Relaxed surfaces of Mg5Ta3N8 (R-3m)

Miller indices refer to the conventional cell with roughly a = 6.2 Å, c = 15.2 Å. A slab's termination, or an adsorbate's site, needn't be the most stable one. Unless it was free, the lattice is the bulk crystal's, which may come from another functional.

A (01-12) slab (15 Mg, 24 N and 9 Ta atoms), relaxed in PBEsol with the first 16 atoms held:
48
Lattice="6.137 0 0 0 6.1674 0 0 0 25.8746" pbc="T T F"
N 3.069 0.03 11.8
Mg 1.534 1.618 11.832
Mg 4.603 1.618 11.832
N 3.069 3.255 11.831
Ta 1.534 4.701 11.832
Ta 4.603 4.701 11.832
N 0 6.148 11.834
N 0 3.205 11.864
N 1.486 4.67 13.94
N 4.651 4.67 13.94
Mg 0 0.091 14.007
Mg 3.069 0.091 14.007
Ta 0 3.175 14.007
Mg 3.069 3.175 14.007
N 1.486 1.68 14.074
N 4.651 1.68 14.074
N 0 0.147 7.386
N 0 3.002 7.409
N 3.069 2.975 7.367
N 3.069 0.108 7.462
Mg 1.517 4.632 7.464
Mg 4.62 4.632 7.464
Ta 1.522 1.576 7.627
Ta 4.615 1.576 7.627
N 1.566 1.56 9.569
N 4.571 1.56 9.569
Mg 0 0.018 9.667
Mg 3.069 3.131 9.67
Mg 0 3.181 9.668
N 1.574 4.695 9.66
N 4.563 4.695 9.66
Ta 3.069 6.096 9.671
N 0 0.219 16.169
Ta 1.521 1.674 16.239
Ta 4.616 1.674 16.239
N 0 3.148 16.158
N 3.069 3.09 16.169
Mg 1.521 4.732 16.17
Mg 4.616 4.732 16.17
N 3.069 0.135 16.25
N 1.595 1.607 18.265
N 4.542 1.607 18.265
Ta 3.069 6.12 18.27
Mg 0 0.106 18.373
Mg 3.069 3.194 18.38
Mg 0 3.298 18.396
N 1.597 4.815 18.424
N 4.54 4.815 18.424

A (0001) slab (15 Mg, 24 N and 9 Ta atoms), relaxed in PBEsol with the first 20 atoms held:
48
Lattice="6.137 0 0 -3.0685 5.3148 0 0 0 30.0442" pbc="T T F"
Mg 1.534 0.886 12.498
Mg 4.603 0.886 12.498
Mg 0 3.543 12.498
Mg 3.069 3.543 12.498
N 0 1.827 13.837
N 3.069 1.772 13.816
N -1.486 4.401 13.837
N 1.486 4.401 13.837
Mg 0 0 15.022
Ta 3.069 0 15.022
Ta -1.534 2.657 15.022
Ta 1.534 2.657 15.022
N 1.583 0.914 16.207
N 4.554 0.914 16.207
N 0 3.543 16.228
N 3.069 3.487 16.207
Mg 0 1.772 17.546
Mg 3.069 1.772 17.546
Mg -1.534 4.429 17.546
Mg 1.534 4.429 17.546
Mg 1.577 2.58 7.691
Mg 4.56 2.58 7.691
N 0 3.511 8.774
N 3.069 3.586 8.796
N 1.474 0.92 8.869
N 4.663 0.92 8.869
Ta -1.533 4.598 9.814
Ta 1.533 4.598 9.814
Mg 3.069 1.808 10.066
Ta 0 1.882 10.133
N 0 5.258 11.148
N -1.479 2.672 11.214
N 1.479 2.672 11.214
N 3.069 5.303 11.151
N 3.069 0.041 18.87
N 1.567 2.65 18.87
N 4.57 2.65 18.87
N 3.069 5.271 18.859
Ta 1.532 1.021 20.003
Ta 4.605 1.021 20.003
Mg 0 3.564 20.125
Ta 3.069 3.631 20.279
N 0 1.674 21.123
N 3.069 1.735 21.155
N -1.607 4.509 21.291
N 1.607 4.509 21.291
Mg 0 5.283 22.37
Mg 0 0.16 22.478
